Relaxed crystal structures

CsAlSi16 (Fd-3m), relaxed in r2SCAN:
{"group": "Fd-3m", "origin": 2, "cell": {"a": 14.796}, "sites": [["Cs", "8b", 0.375, 0.375, 0.375], ["Al", "8a", 0.125, 0.125, 0.125], ["Si", "32e", 0.2198, 0.2198, 0.2198], ["Si", "96g", 0.183, 0.183, 0.37]]}

Si (Fd-3m), relaxed in r2SCAN:
{"group": "Fd-3m", "origin": 2, "cell": {"a": 14.674}, "sites": [["Si", "8a", 0.125, 0.125, 0.125], ["Si", "32e", 0.2171, 0.2171, 0.2171], ["Si", "96g", 0.1825, 0.1825, 0.3705]]}

LiAlSi5 (Cmc21), relaxed in r2SCAN:
{"group": "Cmc2_1", "cell": {"a": 3.918, "b": 10.82, "c": 13.182}, "sites": [["Li", "4a", 0, 0.302, 0.33], ["Al", "4a", 0, 0.5622, 0.3507], ["Si", "4a", 0, 0.5799, 0.1635], ["Si", "4a", 0, 0.2303, 0.5686], ["Si", "4a", 0, 0.2543, 0.9653], ["Si", "4a", 0, 0.013, 0.5934], ["Si", "4a", 0, 0.0438, 0.9196]]}

Cs3Al3Si20 (Pm-3n), relaxed in r2SCAN:
{"group": "Pm-3n", "cell": {"a": 10.505}, "sites": [["Cs", "6d", 0.25, 0.5, 0], ["Al", "6c", 0.25, 0, 0.5], ["Si", "16i", 0.1831, 0.1831, 0.1831], ["Si", "24k", 0, 0.2988, 0.1161]]}
